Relaxed structures: F-43m ZnS(110) on P-31m BaSb2O6(10-11)

4 cells of ZnS(110) on 2 of BaSb2O6(10-11), with [001] along [1-210]; the film is strained by −1.1% and −2.9% in the plane and +1.4% along its normal. The learned potential PET-MAD placed the film on the substrate, for up to three pairs of terminations. DFT then relaxed up to 6 Å on each side of the interface, with the rest of the substrate held and the rest of the film rigid, and the same atoms of each slab alone.

The interface (12 Ba, 72 O, 40 S, 24 Sb and 40 Zn atoms), relaxed in r2SCAN+rVV10:
188
Lattice="5.3134 0 0 0 14.7421 0 0 0 53.76" pbc="T T F"
O 0.386 1.651 7.173
O 1.589 4.401 7.211
O 3.043 9.022 7.173
O 4.246 11.772 7.211
Sb 0.043 3.341 7.886
O 4.321 5.062 7.918
Sb 2.7 10.712 7.886
O 1.664 12.433 7.918
Ba 2.535 0.346 8.206
Ba 5.192 7.717 8.206
O 3.631 2.744 8.721
O 0.975 10.115 8.721
Sb 2.652 4.484 8.872
Sb 5.309 11.855 8.872
O 2.048 6.346 9.325
O 4.705 13.717 9.325
O 1.058 3.458 9.557
O 3.714 10.829 9.557
O 1.651 0.095 10.721
O 4.308 7.466 10.721
O 3.307 4.647 10.759
O 0.65 12.018 10.759
Sb 2.656 6.458 11.242
Sb 5.312 13.829 11.242
O 4.298 0.771 11.577
O 1.642 8.143 11.577
Ba 5.271 3.263 11.923
Ba 2.615 10.634 11.923
O 1.021 5.729 12.143
O 3.678 13.1 12.143
Sb 2.657 0.045 12.459
Sb 0 7.416 12.459
O 2.042 1.878 12.957
O 3.678 6.394 12.975
O 4.699 9.249 12.957
O 1.021 13.765 12.975
O 4.292 2.982 14.339
O 1.636 10.353 14.339
O 3.271 0.127 14.357
O 0.615 7.498 14.357
Sb 2.657 1.96 14.855
Sb 0 9.331 14.855
O 1.636 3.647 15.171
O 4.292 11.018 15.171
Ba 2.657 6.124 15.454
Ba 0 13.495 15.454
O 1.021 1.231 15.738
O 3.678 8.602 15.738
Sb 0 2.917 16.054
Sb 2.657 10.289 16.054
O 3.678 1.896 16.57
O 4.699 4.751 16.552
O 1.021 9.267 16.57
O 2.042 12.122 16.552
O 1.636 5.854 17.934
O 4.292 13.226 17.934
O 0.615 3 17.951
O 3.271 10.371 17.951
Sb 0 4.833 18.45
Sb 2.657 12.204 18.45
O 4.292 6.519 18.765
O 1.636 13.89 18.765
Ba 2.657 1.626 19.049
Ba 0 8.997 19.049
O 3.678 4.104 19.333
O 1.021 11.475 19.333
Sb 2.657 5.79 19.648
Sb 0 13.161 19.648
O 4.699 0.252 20.147
O 2.042 7.623 20.147
O 1.021 4.768 20.165
O 3.678 12.139 20.165
O 1.636 1.356 21.528
O 3.271 5.872 21.546
O 4.292 8.727 21.528
O 0.615 13.243 21.546
Sb 0 0.334 22.045
Sb 2.657 7.705 22.045
O 1.671 9.386 22.297
O 4.265 2.03 22.397
Ba 2.783 11.844 22.593
Ba 5.16 4.53 22.785
O 1.016 6.95 22.846
O 3.667 14.377 22.974
Sb 0.051 8.649 23.205
Sb 2.609 1.328 23.27
O 0.98 0.267 23.758
O 1.891 3.157 23.75
O 3.725 7.648 23.756
O 5.009 10.491 23.81
O 0.928 8.594 25.008
O 2.26 11.434 25.121
O 3.014 1.422 25.194
O 3.866 4.295 25.36
Sb 0.622 10.438 25.621
Sb 2.236 3.23 25.727
O 4.973 12.138 25.94
Ba 4.971 0.014 26.172
O 1.169 4.911 26.156
Ba 2.936 7.385 26.266
O 0.561 2.47 26.431
O 4.366 9.736 26.596
Sb 3.345 11.397 26.805
Sb 4.848 4.124 27.105
O 1.872 10.103 27.213
O 3.251 2.833 27.454
O 2.852 13.05 27.548
O 3.753 5.561 27.811
S 0.729 7.535 28.883
S 0.691 0.427 29.049
Zn 2.175 2.169 29.05
Zn 2.287 5.788 29.138
S 0.193 11.501 29.144
S 0.752 4.006 29.248
Zn 1.49 9.633 29.242
Zn 1.79 13.18 29.221
Zn 4.752 7.711 30.837
S 3.197 9.513 30.895
Zn 4.72 0.32 30.965
S 3.353 2.187 31.025
Zn 4.681 4.033 31.146
S 3.369 5.884 31.131
S 3.2 13.302 31.062
Zn 4.486 11.417 31.162
Zn 2.03 2.158 32.936
S 0.583 7.744 32.901
Zn 2.024 9.534 32.916
S 0.603 0.363 32.953
S 0.693 4.031 32.999
Zn 1.984 5.936 32.975
S 0.617 11.383 32.961
Zn 1.955 13.261 32.988
Zn 4.653 0.351 34.878
S 3.281 2.193 34.878
Zn 4.653 4.036 34.878
S 3.281 5.879 34.878
Zn 4.653 7.722 34.878
S 3.281 9.565 34.878
Zn 4.653 11.407 34.878
S 3.281 13.25 34.878
S 0.625 0.351 36.804
Zn 1.996 2.193 36.804
S 0.625 4.036 36.804
Zn 1.996 5.879 36.804
S 0.625 7.722 36.804
Zn 1.996 9.565 36.804
S 0.625 11.407 36.804
Zn 1.996 13.25 36.804
Zn 4.653 0.351 38.73
S 3.281 2.193 38.73
Zn 4.653 4.036 38.73
S 3.281 5.879 38.73
Zn 4.653 7.722 38.73
S 3.281 9.565 38.73
Zn 4.653 11.407 38.73
S 3.281 13.25 38.73
S 0.625 0.351 40.656
Zn 1.996 2.193 40.656
S 0.625 4.036 40.656
Zn 1.996 5.879 40.656
S 0.625 7.722 40.656
Zn 1.996 9.565 40.656
S 0.625 11.407 40.656
Zn 1.996 13.25 40.656
Zn 4.64 0.357 42.549
Zn 4.64 4.043 42.549
Zn 4.64 7.728 42.549
Zn 4.64 11.414 42.549
S 3.261 2.2 42.604
S 3.261 5.885 42.604
S 3.261 9.571 42.604
S 3.261 13.256 42.604
S 0.631 0.361 44.47
S 0.631 4.046 44.47
S 0.631 7.732 44.47
S 0.631 11.418 44.47
Zn 2.012 2.204 44.597
Zn 2.012 5.889 44.597
Zn 2.012 9.575 44.597
Zn 2.012 13.26 44.597
Zn 4.275 0.362 45.985
Zn 4.275 4.048 45.985
Zn 4.275 7.734 45.985
Zn 4.275 11.419 45.985
S 3.178 2.204 46.578
S 3.178 5.89 46.578
S 3.178 9.575 46.578
S 3.178 13.261 46.578

The strained slab of F-43m ZnS(110) alone (40 S and 40 Zn atoms), relaxed in r2SCAN+rVV10:
80
Lattice="5.3134 0 0 0 14.7421 0 0 0 30.72" pbc="T T F"
S 0.533 0.359 6.548
S 0.533 4.046 6.546
S 0.537 7.732 6.546
S 0.533 11.416 6.545
Zn 1.631 2.203 7.139
Zn 1.632 5.888 7.138
Zn 1.633 9.576 7.137
Zn 1.631 13.259 7.139
Zn 4.683 0.36 8.532
Zn 4.684 4.045 8.532
Zn 4.685 7.73 8.532
Zn 4.684 11.416 8.531
S 3.301 2.203 8.657
S 3.301 5.888 8.657
S 3.301 9.572 8.656
S 3.302 13.259 8.657
S 0.621 0.359 10.526
S 0.62 4.044 10.526
S 0.621 7.729 10.526
S 0.621 11.415 10.526
Zn 2 2.201 10.578
Zn 2 5.886 10.578
Zn 2 9.572 10.578
Zn 2 13.258 10.578
Zn 4.672 0.356 12.474
S 3.301 2.199 12.474
Zn 4.672 4.042 12.474
S 3.301 5.885 12.474
Zn 4.672 7.727 12.474
S 3.301 9.57 12.474
Zn 4.672 11.413 12.474
S 3.301 13.255 12.474
S 0.644 0.356 14.4
Zn 2.016 2.199 14.4
S 0.644 4.042 14.4
Zn 2.016 5.885 14.4
S 0.644 7.727 14.4
Zn 2.016 9.57 14.4
S 0.644 11.413 14.4
Zn 2.016 13.255 14.4
Zn 4.672 0.356 16.326
S 3.301 2.199 16.326
Zn 4.672 4.042 16.326
S 3.301 5.885 16.326
Zn 4.672 7.727 16.326
S 3.301 9.57 16.326
Zn 4.672 11.413 16.326
S 3.301 13.255 16.326
S 0.644 0.356 18.252
Zn 2.016 2.199 18.252
S 0.644 4.042 18.252
Zn 2.016 5.885 18.252
S 0.644 7.727 18.252
Zn 2.016 9.57 18.252
S 0.644 11.413 18.252
Zn 2.016 13.255 18.252
Zn 4.66 0.363 20.146
Zn 4.66 4.048 20.146
Zn 4.66 7.734 20.146
Zn 4.66 11.419 20.146
S 3.281 2.205 20.2
S 3.281 5.891 20.2
S 3.281 9.576 20.2
S 3.281 13.262 20.2
S 0.651 0.366 22.066
S 0.651 4.052 22.066
S 0.651 7.737 22.066
S 0.651 11.423 22.066
Zn 2.031 2.209 22.194
Zn 2.031 5.895 22.194
Zn 2.031 9.58 22.194
Zn 2.031 13.266 22.194
Zn 4.295 0.368 23.581
Zn 4.295 4.053 23.581
Zn 4.295 7.739 23.581
Zn 4.295 11.425 23.581
S 3.198 2.21 24.175
S 3.198 5.895 24.175
S 3.198 9.581 24.175
S 3.198 13.266 24.175
